Relaxed structures from a DFT study of an O vacancy near the interface of amorphous HfO2 on amorphous InGaZnO4

They can include metastable forms and reference structures, such as a clean host or a free molecule. Learned potentials proposed many of the starting structures, and made any amorphous part.

A reaction's end (Ga20H2Hf40In20O159Zn20, charge +2), relaxed in r2SCAN:
261
Lattice="11 0 0 0 11 0 0 0 26.3517" pbc="T T T"
O 7.902 1.281 0.042
Zn 6.383 4.776 0.103
O 6.047 8.414 0.116
In 1.767 9.316 0.264
O 5.207 0.08 0.434
O 4.411 5.571 0.45
Ga 0.753 4.353 0.689
O 3.455 8.207 0.657
O 10.261 5.565 0.797
Zn 5.235 2.001 1.016
In 9.661 2.041 1.015
O 0.264 7.909 1.157
O 7.656 9.874 1.474
Zn 6.984 7.474 1.572
O 7.174 5.395 1.721
In 4.876 9.553 1.811
In 1.877 1.031 1.933
O 0.665 2.802 1.912
O 1.804 5.345 1.948
In 9.691 9.549 1.909
O 0.749 10.269 1.854
Zn 7.278 0.642 2.116
O 3.63 2.164 2.162
In 3.67 6.562 2.205
Ga 8.99 5.509 2.251
O 8.775 7.476 2.303
O 6.578 2.415 2.39
Ga 0.713 6.773 2.555
O 9.279 0.788 2.701
O 9.217 3.648 2.678
O 5.377 7.729 2.776
O 3.219 10.45 2.787
Zn 2.975 3.788 2.888
Zn 6.244 4.188 3.067
O 2.054 7.831 3.139
O 5.85 10.839 3.395
O 4.509 4.884 3.476
O 10.458 5.924 3.618
Ga 1.659 9.62 3.593
Zn 4.25 0.944 3.7
In 0.101 3.828 3.795
O 10.355 9.261 3.945
Zn 8.207 2.452 3.962
O 1.232 0.622 4.091
O 1.991 4.011 4.547
O 7.668 5.984 4.528
In 9.116 7.6 4.544
In 10.208 0.337 4.65
In 5.781 7.203 4.774
Ga 6.829 10.39 4.864
O 6.764 3.309 5.022
O 3.671 6.82 4.962
O 7.294 8.663 4.978
O 8.169 0.691 5.24
O 10.181 2.629 5.202
O 3.742 1.756 5.363
O 2.118 9.462 5.429
In 3.634 4.813 5.572
Ga 7.267 4.835 5.922
In 2.043 0.631 6.105
Zn 5.412 2.171 6.093
Ga 3.009 8.021 6.141
O 5.961 0.102 6.335
O 5.64 5.619 6.327
O 9.919 7.515 6.484
O 10.991 10.728 6.518
O 4.773 8.471 6.715
Zn 0.39 8.79 6.821
Ga 10.627 3.061 6.958
Ga 7.73 0.979 7.112
O 0.08 4.777 7.418
O 8.347 4.892 7.407
O 1.821 7.441 7.399
Ga 4.88 10.139 7.491
O 1.002 1.932 7.602
O 3.272 4.497 7.585
Ga 9.766 6.103 7.608
O 6.468 2.269 7.697
O 3.146 10.729 7.719
O 9.192 2.166 7.775
Zn 5.556 6.967 7.751
Zn 1.738 5.62 8.118
O 8.467 10.581 8.055
In 10.4 0.394 8.462
O 7.204 7.267 8.697
O 0.592 9.538 8.85
In 7.799 3.471 8.942
O 5.762 10.421 9.05
Zn 2.013 2.278 9.176
Ga 4.194 4.529 9.279
O 4.508 6.433 9.27
O 10.266 6.68 9.342
In 7.566 9.191 9.272
Ga 2.374 10.001 9.271
Zn 5.491 1.395 9.456
O 3.928 2.672 9.551
O 6.095 4.471 10.029
O 3.649 8.902 9.989
O 2.389 5.401 10.115
Ga 10.897 8.342 10.096
O 2.142 0.472 10.293
O 7.172 1.956 10.28
O 10.087 0.936 10.422
O 9.022 3.973 10.594
In 6.331 6.592 10.566
Ga 3.152 7.144 10.551
O 9.271 9.041 10.617
Ga 9.628 5.699 10.791
O 1.337 2.758 10.959
O 1.398 7.912 11.086
O 6.486 8.775 11.102
Ga 4.914 9.842 11.107
O 5.055 0.668 11.317
In 8.303 0.649 11.37
Zn 0.641 0.613 11.574
In 3.384 1.836 11.582
Ga 1.698 4.413 11.646
O 8.179 6.436 11.632
Zn 6.752 3.34 11.71
O 10.992 5.219 11.923
O 4.543 6.746 11.889
O 3.494 3.919 12.137
In 9.856 3.234 12.455
In 8.571 8.445 12.562
O 0.28 9.956 12.578
O 4.206 9.404 12.775
O 7.919 2.172 12.895
Ga 4.461 5.223 12.889
Ga 1.052 8.331 12.972
O 8.095 10.509 13.047
O 10.765 1.559 13.213
O 6.192 4.535 13.164
O 2.644 1.012 13.339
O 10.384 7.486 13.37
O 2.003 6.693 13.456
Zn 5.5 8.231 13.457
O 1.173 3.92 13.595
Zn 7.766 5.8 13.72
O 7.202 7.624 13.852
O 9.375 4.601 14.007
Zn 10.242 10.718 13.95
Hf 0.213 5.725 14.132
Zn 3.281 10.317 14.153
Hf 1.424 2.124 14.46
Hf 7.428 0.986 14.631
O 4.248 5.51 14.72
O 1.845 8.857 14.751
O 5.661 2.27 15.063
Hf 2.983 7.124 15.264
O 4.698 8.213 15.303
Hf 5.678 4.247 15.385
O 8.968 10.895 15.416
O 0.665 0.322 15.538
O 8.435 2.373 15.736
O 7.336 5.238 15.725
O 6.089 10.849 15.721
O 2.876 2.616 15.845
O 1.638 5.648 15.839
O 0.102 2.806 15.943
O 10.19 6.027 15.925
O 3.367 10.723 16.067
Hf 9.183 4.281 16.214
Hf 4.522 1.276 16.505
Hf 10.008 1.171 16.585
Hf 5.809 9.061 16.74
Hf 1.305 9.733 16.693
O 7.502 8.1 16.908
O 2.394 7.847 17.14
O 10.8 8.277 17.131
O 5.372 4.291 17.324
Hf 0.595 6.42 17.439
Hf 1.754 3.357 17.466
O 10.873 4.344 17.666
O 5.074 7.419 17.892
O 10.444 10.616 17.861
O 5.851 1.48 18.035
O 8.301 4.632 18.003
Hf 6.729 6.123 18.096
Hf 9.03 8.786 18.106
O 9.337 2.027 18.318
O 3.473 2.281 18.253
O 2.235 10.25 18.349
O 5.086 9.93 18.524
O 2.109 5.147 18.554
O 7.954 10.43 18.59
O 1.037 1.966 18.652
Hf 3.53 8.497 18.981
Hf 5.217 3.236 19.123
O 8.114 7.196 19.152
Hf 9.798 3.845 19.324
O 10.587 6.109 19.329
Hf 9.608 0.479 19.634
Hf 2.568 0.848 19.628
Hf 6.282 0.249 19.728
O 5.827 5.316 19.67
O 1.655 7.767 19.694
O 9.963 8.839 19.991
O 6.845 2.553 20.155
O 4.562 1.282 20.37
Hf 1.379 5.748 20.365
O 0.439 0.187 20.628
O 4.257 7.612 20.642
O 2.961 9.933 20.615
O 0.449 4.001 20.717
O 8.674 4.849 20.651
O 9.617 2.262 20.812
O 4.133 3.839 20.751
O 8.075 0.195 20.948
Hf 9.255 6.807 20.858
Hf 0.792 9.127 21.014
O 2.276 1.958 21.355
O 5.955 9.933 21.449
Hf 4.673 5.72 21.52
Hf 7.54 3.532 21.732
Hf 0.387 2.183 21.803
O 0.155 7.009 21.773
O 7.846 7.849 21.841
O 2.553 5.946 21.979
Hf 4.165 9.231 22.218
Hf 4.109 2.332 22.277
O 6.496 5.202 22.255
Hf 7.869 9.798 22.397
O 2.055 8.702 22.606
O 10.039 9.53 22.584
O 3.996 0.237 22.846
O 6.131 2.427 22.848
O 8.906 5.714 23.049
O 5.057 7.383 23.072
O 4.126 4.281 23.168
O 8.642 2.918 23.39
Hf 1.535 6.97 23.419
O 0.575 0.821 23.454
O 0.444 3.382 23.459
Hf 7.169 6.75 23.517
O 8.489 0.087 24.056
O 7.188 8.782 24.116
Hf 9.854 4.379 24.213
O 3.256 2.156 24.325
Hf 10.379 10.398 24.368
O 6.111 0.344 24.546
O 3.959 9.26 24.506
Hf 7.194 2.022 24.593
O 0.088 6.042 24.61
O 2.95 6.298 24.717
Hf 4.1 0.236 24.858
O 5.893 5.859 24.885
O 0.642 8.64 24.917
Hf 1.172 2.01 25.014
Hf 3.859 4.321 25.097
Hf 4.577 7.422 25.288
H 8.093 4.12 25.482
O 8.327 6.677 25.47
O 5.569 3.072 25.714
H 8.228 5.746 25.755
Hf 7.268 10.038 25.771
O 10.561 3.294 25.873
O 2.096 3.725 25.931
Hf 10.231 7.343 25.909
O 9.313 9.256 25.906
O 10.82 0.752 25.955
O 2.382 0.388 26.101

A reaction's end (Ga20H2Hf40In20O159Zn20, charge +2), relaxed in r2SCAN:
261
Lattice="11 0 0 0 11 0 0 0 26.3517" pbc="T T T"
O 7.891 1.144 0.022
O 6.097 8.358 0.116
In 1.745 9.32 0.257
O 5.186 0.024 0.449
O 4.323 5.692 0.404
Ga 0.711 4.336 0.708
O 3.459 8.259 0.662
In 9.622 2.042 0.992
O 10.329 5.632 0.956
O 0.237 7.944 1.107
Zn 5.126 1.864 1.154
O 7.637 9.812 1.523
O 7.199 5.467 1.71
Zn 6.988 7.557 1.697
O 0.717 10.276 1.845
O 0.609 2.785 1.902
In 9.693 9.546 1.914
In 4.806 9.558 1.855
In 1.824 1.021 1.965
O 1.8 5.299 1.971
Zn 7.271 0.613 2.096
In 3.621 6.584 2.205
O 3.566 2.132 2.264
O 6.602 2.425 2.318
Ga 8.97 5.533 2.38
O 8.803 7.507 2.362
Ga 0.638 6.728 2.471
O 9.254 0.782 2.679
O 9.19 3.655 2.712
O 5.343 7.749 2.801
O 3.16 10.418 2.847
Zn 2.944 3.804 2.901
Zn 6.176 4.207 2.878
O 1.975 7.798 3.106
O 4.496 4.898 3.437
O 5.814 10.872 3.396
Ga 1.564 9.573 3.613
O 10.458 5.929 3.685
Zn 4.154 0.879 3.795
In 0.09 3.829 3.816
Zn 8.124 2.467 3.928
O 10.391 9.288 3.962
O 1.202 0.629 4.109
O 7.688 5.995 4.508
O 1.982 3.991 4.578
In 9.137 7.63 4.585
In 10.181 0.378 4.656
In 5.771 7.216 4.788
O 3.65 6.822 4.949
Ga 6.809 10.404 4.855
O 6.712 3.303 5.014
O 7.291 8.679 4.957
O 8.142 0.71 5.227
O 10.181 2.628 5.222
O 3.704 1.736 5.43
O 2.062 9.431 5.446
In 3.631 4.818 5.567
Ga 7.26 4.827 5.881
In 1.998 0.619 6.131
Zn 5.392 2.179 6.102
Ga 2.992 8.008 6.148
O 5.945 0.1 6.332
O 5.641 5.632 6.305
O 9.908 7.537 6.522
O 10.958 10.741 6.527
O 4.767 8.465 6.7
Zn 0.394 8.8 6.835
Ga 10.618 3.064 6.975
Ga 7.717 0.985 7.109
O 0.067 4.779 7.435
O 8.332 4.891 7.38
O 1.823 7.435 7.425
Ga 4.866 10.133 7.487
O 0.982 1.93 7.63
O 3.28 4.501 7.582
Ga 9.748 6.102 7.616
O 6.453 2.266 7.704
O 3.126 10.7 7.718
O 9.175 2.169 7.78
Zn 5.553 6.961 7.75
Zn 1.734 5.611 8.123
O 8.451 10.587 8.053
In 10.381 0.399 8.474
O 7.204 7.262 8.691
In 7.787 3.478 8.934
O 0.582 9.544 8.853
O 5.751 10.414 9.045
Zn 2.013 2.27 9.188
Ga 4.192 4.526 9.28
O 4.508 6.431 9.268
O 10.257 6.68 9.347
In 7.559 9.188 9.265
Ga 2.367 9.988 9.281
Zn 5.491 1.39 9.452
O 3.926 2.668 9.552
O 6.093 4.471 10.024
O 3.65 8.894 9.992
O 2.394 5.391 10.117
Ga 10.889 8.341 10.094
O 2.149 0.464 10.302
O 7.168 1.959 10.278
O 10.08 0.945 10.435
Ga 3.152 7.137 10.55
O 9.019 3.973 10.586
In 6.332 6.59 10.564
O 9.265 9.048 10.612
Ga 9.63 5.694 10.794
O 1.337 2.748 10.971
O 1.397 7.912 11.076
O 6.486 8.771 11.097
Ga 4.914 9.836 11.103
O 5.065 0.661 11.317
In 8.288 0.643 11.368
Zn 0.643 0.617 11.576
In 3.394 1.829 11.585
O 8.18 6.435 11.631
Zn 6.754 3.337 11.709
Ga 1.708 4.405 11.651
O 10.998 5.207 11.917
O 4.547 6.74 11.887
O 3.506 3.911 12.134
In 9.86 3.223 12.44
In 8.576 8.445 12.56
O 0.281 9.955 12.571
O 4.211 9.398 12.773
O 7.924 2.169 12.892
Ga 4.469 5.217 12.889
Ga 1.059 8.333 12.963
O 8.09 10.506 13.046
O 10.773 1.561 13.22
O 6.198 4.529 13.16
O 2.655 1.01 13.342
O 2.014 6.695 13.442
O 10.392 7.484 13.353
Zn 5.509 8.229 13.452
O 1.193 3.922 13.597
Zn 7.77 5.795 13.711
O 7.21 7.622 13.85
O 9.388 4.597 13.993
Zn 10.253 10.715 13.951
Hf 0.225 5.727 14.119
Zn 3.288 10.315 14.15
Hf 1.434 2.124 14.459
Hf 7.435 0.984 14.628
O 4.258 5.508 14.718
O 1.854 8.858 14.74
O 5.67 2.269 15.067
Hf 2.995 7.13 15.252
O 4.715 8.21 15.301
Hf 5.686 4.247 15.392
O 8.973 10.887 15.412
O 0.674 0.318 15.531
O 8.448 2.368 15.73
O 7.349 5.23 15.705
O 6.094 10.849 15.719
O 2.889 2.61 15.848
O 1.655 5.656 15.827
O 0.115 2.797 15.947
O 10.206 6.031 15.909
O 3.369 10.72 16.064
Hf 9.199 4.28 16.192
Hf 4.532 1.269 16.506
Hf 10.015 1.164 16.577
Hf 5.835 9.054 16.733
Hf 1.331 9.74 16.694
O 7.53 8.103 16.895
O 2.421 7.855 17.131
O 10.821 8.28 17.125
O 5.392 4.295 17.335
Hf 0.614 6.425 17.424
Hf 1.77 3.357 17.466
O 10.897 4.355 17.648
O 5.107 7.419 17.899
O 10.472 10.621 17.856
O 5.864 1.486 18.031
O 8.323 4.624 17.974
Hf 6.752 6.113 18.11
Hf 9.05 8.788 18.098
O 9.355 2.018 18.317
O 3.485 2.283 18.258
O 2.251 10.264 18.355
O 2.138 5.142 18.544
O 5.112 9.937 18.51
O 7.977 10.435 18.582
O 1.047 2.002 18.691
Hf 3.569 8.502 18.981
Hf 5.224 3.231 19.134
O 8.145 7.192 19.137
Hf 9.83 3.833 19.299
O 10.622 6.115 19.32
Hf 9.643 0.472 19.636
Hf 2.588 0.856 19.648
Hf 6.307 0.263 19.717
O 5.851 5.312 19.69
O 1.693 7.772 19.675
O 9.987 8.864 19.982
O 6.853 2.521 20.151
O 4.576 1.283 20.372
Hf 1.423 5.758 20.351
O 0.478 0.196 20.626
O 8.648 4.824 20.563
O 4.288 7.61 20.648
O 3.007 9.934 20.605
O 0.455 4.033 20.727
O 9.635 2.266 20.819
O 4.178 3.837 20.793
Hf 9.295 6.773 20.846
O 8.105 0.188 20.942
Hf 0.826 9.132 20.984
O 2.302 1.978 21.374
O 5.985 9.928 21.438
Hf 4.714 5.725 21.554
Hf 7.579 3.518 21.704
O 0.215 7.043 21.742
Hf 0.412 2.224 21.808
O 7.844 7.826 21.79
O 2.597 5.951 21.968
Hf 4.201 9.23 22.221
Hf 4.133 2.34 22.314
O 6.552 5.17 22.282
Hf 7.888 9.751 22.349
O 2.086 8.746 22.595
O 10.058 9.519 22.573
O 4.036 0.233 22.845
O 9.05 5.767 22.819
O 6.194 2.363 22.863
O 5.127 7.377 23.075
O 4.181 4.275 23.231
O 0.57 0.836 23.44
O 8.686 3.014 23.397
Hf 1.574 7.013 23.389
O 0.461 3.428 23.469
Hf 7.258 6.716 23.494
O 8.534 0.131 23.964
O 7.314 8.73 24.117
Hf 9.882 4.529 24.17
O 3.196 2.116 24.298
Hf 10.422 10.382 24.341
O 6.125 0.224 24.544
Hf 7.378 1.794 24.459
O 3.97 9.251 24.502
O 0.192 6.066 24.625
O 2.979 6.333 24.661
Hf 4.099 0.226 24.858
O 5.952 5.871 24.907
O 0.625 8.658 24.891
Hf 1.163 2.039 24.995
Hf 3.825 4.414 25.165
O 8.576 6.216 25.237
Hf 4.611 7.415 25.314
H 7.665 3.628 25.662
O 5.297 2.915 25.815
Hf 7.258 9.96 25.806
O 10.791 0.791 25.92
O 10.448 3.388 25.87
O 2.062 3.74 25.935
Hf 10.185 7.304 25.879
O 9.291 9.228 25.892
O 2.371 0.387 26.111
H 6.14 3.345 26.067
Zn 7.192 5.141 26.189

A reaction's end (Ga20H2Hf40In20O159Zn20, charge +2), relaxed in r2SCAN:
261
Lattice="11 0 0 0 11 0 0 0 26.3517" pbc="T T T"
O 7.948 1.611 0.088
O 6.082 8.401 0.152
In 1.724 9.33 0.256
O 5.21 0.059 0.425
O 4.37 5.703 0.42
O 3.449 8.277 0.648
Ga 0.804 4.388 0.686
H 7.372 2.107 0.761
Zn 5.097 1.992 0.917
O 10.361 5.642 0.903
In 9.791 2.092 1.104
O 0.189 7.983 1.129
O 7.72 10.053 1.433
O 7.205 5.325 1.624
Zn 6.898 7.32 1.554
In 4.866 9.558 1.813
In 1.891 1.035 1.917
O 0.718 2.831 1.947
In 9.681 9.492 1.87
O 0.724 10.305 1.876
O 1.817 5.349 1.996
O 6.605 2.406 2.092
O 3.64 2.159 2.2
In 3.639 6.59 2.19
Ga 8.986 5.534 2.265
O 8.694 7.479 2.282
Zn 7.285 0.629 2.396
Ga 0.66 6.792 2.477
O 9.26 3.704 2.708
O 9.246 0.941 2.824
O 5.358 7.734 2.774
O 3.226 10.458 2.796
Zn 3.001 3.808 2.891
Zn 6.24 4.102 2.928
O 2.014 7.843 3.092
O 4.566 4.875 3.462
O 5.843 10.826 3.483
O 10.458 5.989 3.649
Ga 1.671 9.624 3.585
Zn 4.212 0.921 3.739
In 0.141 3.909 3.821
O 10.281 9.258 3.924
O 1.236 0.606 4.114
Zn 8.409 2.493 4.095
O 7.67 5.948 4.478
O 2.026 3.982 4.566
In 9.099 7.588 4.555
In 10.217 0.283 4.673
In 5.769 7.137 4.743
O 6.8 3.243 4.932
O 3.659 6.793 4.95
O 7.262 8.602 5.017
Ga 6.821 10.333 4.959
O 10.195 2.667 5.208
O 8.187 0.614 5.316
O 3.747 1.753 5.392
O 2.13 9.444 5.417
In 3.657 4.785 5.579
Ga 7.272 4.78 5.859
In 2.045 0.609 6.122
Zn 5.437 2.13 6.085
Ga 3.007 7.999 6.136
O 5.654 5.566 6.306
O 5.946 0.073 6.394
O 9.899 7.514 6.496
O 0.001 10.701 6.54
O 4.763 8.435 6.735
Zn 0.386 8.764 6.849
Ga 10.63 3.06 6.981
Ga 7.74 0.956 7.158
O 0.074 4.778 7.426
O 8.346 4.861 7.356
O 1.816 7.429 7.395
Ga 4.861 10.092 7.534
O 1.003 1.922 7.604
O 3.273 4.492 7.59
Ga 9.745 6.094 7.608
O 6.485 2.274 7.679
Zn 5.578 6.925 7.737
O 3.134 10.701 7.734
O 9.204 2.151 7.787
Zn 1.736 5.612 8.122
O 8.474 10.569 8.108
In 10.411 0.385 8.483
O 7.219 7.233 8.695
In 7.798 3.475 8.935
O 0.586 9.524 8.864
O 5.761 10.403 9.079
Zn 2.022 2.262 9.176
Ga 4.194 4.516 9.28
O 4.52 6.418 9.263
O 10.26 6.676 9.338
In 7.57 9.156 9.287
Ga 2.365 9.978 9.291
Zn 5.494 1.384 9.461
O 3.935 2.655 9.544
O 6.098 4.453 10.023
O 3.659 8.888 9.983
O 2.393 5.395 10.109
Ga 10.893 8.327 10.109
O 2.146 0.459 10.301
O 7.18 1.943 10.262
O 10.093 0.939 10.438
Ga 3.16 7.133 10.549
O 9.041 3.967 10.567
In 6.33 6.571 10.571
O 9.272 9.03 10.63
Ga 9.633 5.692 10.788
O 1.343 2.748 10.953
O 1.409 7.914 11.082
O 6.486 8.751 11.106
Ga 4.925 9.835 11.102
O 5.067 0.665 11.328
In 8.301 0.634 11.366
Zn 0.649 0.611 11.587
In 3.39 1.827 11.585
Ga 1.705 4.403 11.64
O 8.181 6.421 11.631
Zn 6.733 3.313 11.706
O 0.003 5.21 11.909
O 4.543 6.735 11.883
O 3.506 3.913 12.114
In 9.854 3.221 12.432
In 8.577 8.437 12.575
O 0.277 9.954 12.581
O 4.209 9.397 12.768
O 7.917 2.164 12.882
Ga 4.458 5.215 12.889
Ga 1.061 8.334 12.97
O 8.091 10.502 13.047
O 6.184 4.52 13.147
O 10.767 1.562 13.214
O 2.64 1.004 13.335
O 10.395 7.479 13.348
O 2.016 6.695 13.448
Zn 5.505 8.23 13.457
O 1.197 3.919 13.585
Zn 7.759 5.781 13.693
O 7.203 7.611 13.848
O 9.391 4.596 13.979
Zn 10.245 10.719 13.957
Hf 0.228 5.722 14.114
Zn 3.286 10.312 14.148
Hf 1.425 2.124 14.457
Hf 7.426 0.986 14.629
O 4.252 5.511 14.715
O 1.847 8.858 14.743
O 5.659 2.27 15.064
Hf 2.99 7.131 15.261
O 4.706 8.215 15.302
Hf 5.677 4.247 15.39
O 8.965 10.898 15.418
O 0.662 0.325 15.535
O 8.437 2.377 15.724
O 7.344 5.223 15.672
O 6.085 10.851 15.718
O 2.881 2.619 15.836
O 1.65 5.652 15.833
O 0.104 2.81 15.934
O 10.2 6.042 15.892
O 3.359 10.721 16.059
Hf 9.186 4.293 16.176
Hf 4.513 1.274 16.502
Hf 10.005 1.181 16.585
Hf 5.82 9.063 16.741
Hf 1.312 9.745 16.694
O 7.518 8.119 16.91
O 2.401 7.864 17.133
O 10.798 8.293 17.13
O 5.381 4.308 17.331
Hf 0.592 6.437 17.421
Hf 1.756 3.379 17.451
O 10.881 4.372 17.634
O 5.085 7.426 17.897
O 10.44 10.634 17.867
O 5.827 1.487 18.031
O 8.31 4.659 17.953
Hf 6.737 6.131 18.128
Hf 9.034 8.809 18.12
O 9.33 2.039 18.313
O 3.453 2.298 18.251
O 2.231 10.284 18.348
O 2.112 5.161 18.546
O 5.093 9.941 18.518
O 7.952 10.452 18.61
O 1.014 2.014 18.658
Hf 3.546 8.517 18.978
Hf 5.19 3.242 19.124
O 8.107 7.225 19.167
Hf 9.819 3.859 19.286
O 10.598 6.137 19.315
Hf 9.61 0.496 19.648
Hf 2.533 0.877 19.646
Hf 6.278 0.276 19.735
O 5.832 5.318 19.692
O 1.67 7.791 19.676
O 9.971 8.874 20
O 6.827 2.533 20.125
O 4.529 1.302 20.368
Hf 1.394 5.777 20.352
O 8.622 4.862 20.524
O 0.443 0.21 20.627
O 4.262 7.626 20.642
O 2.961 9.947 20.608
O 0.425 4.053 20.726
O 9.602 2.3 20.802
O 4.125 3.86 20.764
Hf 9.269 6.802 20.861
O 8.076 0.218 20.972
Hf 0.819 9.142 20.992
O 2.237 2.002 21.377
O 5.954 9.951 21.445
Hf 4.688 5.738 21.552
Hf 7.575 3.554 21.657
O 0.181 7.074 21.748
Hf 0.348 2.264 21.845
O 7.866 7.877 21.851
O 2.562 5.963 21.971
Hf 4.172 9.234 22.217
Hf 4.074 2.36 22.281
O 6.531 5.199 22.271
Hf 7.856 9.813 22.412
O 2.064 8.739 22.607
O 9.975 9.597 22.624
O 3.998 0.25 22.833
O 6.136 2.43 22.787
O 9 5.721 22.818
O 5.084 7.383 23.063
O 4.153 4.3 23.195
O 8.656 2.975 23.326
Hf 1.547 6.997 23.41
O 0.537 0.862 23.472
O 0.381 3.443 23.502
Hf 7.238 6.731 23.512
O 8.449 0.165 24.146
O 7.18 8.769 24.133
O 3.205 2.151 24.299
Hf 9.725 4.532 24.262
Hf 10.365 10.43 24.395
Hf 7.191 2.04 24.459
O 3.982 9.271 24.489
O 6.09 0.365 24.569
O 0.131 6.057 24.601
O 2.968 6.347 24.683
Hf 4.066 0.247 24.838
O 5.903 5.869 24.879
O 0.598 8.675 24.903
Hf 1.139 2.104 24.992
Hf 3.945 4.375 25.146
O 8.513 6.336 25.221
Hf 4.584 7.429 25.291
H 8.056 3.875 25.379
O 5.575 3.075 25.664
Hf 7.207 10.012 25.768
O 10.568 3.394 25.911
Hf 10.149 7.305 25.854
O 9.252 9.23 25.882
O 10.798 0.817 25.982
O 2.165 3.743 25.966
O 2.375 0.397 26.121
Zn 6.886 4.801 26.154
